Relaxed structures from a DFT study of the reaction HN(CH3)2* → N(CH3)2* + H* on Si-terminated tetragonal MoSi2(112) precovered with 2.4 N(CH3)2 per nm²

They can include metastable forms and reference structures, such as a clean host or a free molecule. Learned potentials proposed many of the starting structures, and made any amorphous part.

A slab (C6H18Mo24N3Si60), relaxed in rev-vdW-DF2 with the first 48 atoms held:
111
Lattice="12.8556 0 0 -3.222 9.6417 0 0 0 25" pbc="T T F"
Si 3.178 3.18 6
Si 9.606 3.18 6
Si -0.039 6.394 6
Si 6.389 6.394 6
Si 3.172 9.608 6
Si 9.6 9.608 6
Si 5.609 2.397 6.673
Si 12.036 2.397 6.673
Si 2.392 5.611 6.673
Si 8.82 5.611 6.673
Si -0.825 8.825 6.673
Si 5.603 8.825 6.673
Mo 1.581 1.583 7.321
Mo 8.009 1.583 7.321
Mo 4.793 4.797 7.321
Mo 11.22 4.797 7.321
Mo 1.576 8.011 7.321
Mo 8.004 8.011 7.321
Si 3.982 0.769 7.968
Si 10.41 0.769 7.968
Si 0.765 3.983 7.968
Si 7.193 3.983 7.968
Si 3.977 7.197 7.968
Si 10.404 7.197 7.968
Si 3.196 3.199 8.641
Si 9.624 3.199 8.641
Si -0.02 6.413 8.641
Si 6.407 6.413 8.641
Si 3.191 9.627 8.641
Si 9.619 9.627 8.641
Mo 5.597 2.385 9.289
Mo 12.024 2.385 9.289
Mo 2.38 5.599 9.289
Mo 8.808 5.599 9.289
Mo -0.836 8.813 9.289
Mo 5.591 8.813 9.289
Si 1.57 1.571 9.937
Si 7.997 1.571 9.937
Si 4.781 4.785 9.937
Si 11.209 4.785 9.937
Si 1.564 7.999 9.937
Si 7.992 7.999 9.937
Si 4 0.787 10.609
Si 10.428 0.787 10.609
Si 0.784 4.001 10.609
Si 7.212 4.001 10.609
Si 3.995 7.215 10.609
Si 10.423 7.215 10.609
Mo 9.624 3.193 11.247
Mo 3.19 3.195 11.26
Mo -0.02 6.403 11.254
Mo 6.397 6.412 11.253
Mo 3.188 9.62 11.258
Mo 9.615 9.622 11.253
Si 12.042 2.404 11.84
Si 2.386 5.63 11.842
Si -0.82 8.834 11.848
Si 5.609 2.404 11.875
Si 8.823 5.62 11.859
Si 5.613 8.826 11.857
Si 1.581 1.575 12.72
Si 8.023 1.569 12.747
Si 4.815 4.773 12.738
Si 1.58 7.999 12.74
Si 11.21 4.795 12.752
Si 8.001 7.991 12.793
Mo 7.234 4.009 13.137
Mo 10.438 7.225 13.143
Mo 4.015 0.8 13.152
Mo 10.444 0.795 13.155
Mo 0.805 4.019 13.169
Mo 4.02 7.243 13.177
Si 9.608 3.167 13.829
Si 6.418 6.348 13.842
Si 3.196 9.589 13.832
Si 9.626 9.586 13.845
Si 3.216 3.109 13.86
Si -0.021 6.363 13.855
Si -0.744 2.386 14.292
Si 2.655 5.481 14.285
Si -0.681 8.773 14.307
Si 5.925 2.277 14.5
Si 8.979 5.564 14.488
Si 5.783 8.78 14.496
N 5.728 2.333 16.237
N 9.044 5.559 16.224
N 5.746 8.786 16.23
H 5.854 4.438 16.277
H 9.701 7.557 16.306
H 10.186 0.852 16.375
H 4.501 7.094 16.383
H 5.497 0.255 16.525
H 8.338 3.583 16.468
C 5.413 3.612 16.857
H 4.315 3.778 16.911
C 9.64 0.156 17.027
C 5.205 1.207 16.993
C 9.509 6.71 16.979
C 5.015 7.82 17.029
H 4.096 1.226 17.055
C 8.786 4.397 17.056
H 9.723 4.022 17.515
H 10.447 6.483 17.524
H 8.91 0.738 17.624
H 8.751 7.02 17.724
H 5.7 7.268 17.703
H 4.253 8.32 17.659
H 7.139 9.335 17.728
H 5.812 3.651 17.886
H 8.089 4.651 17.876
H 5.607 1.225 18.022
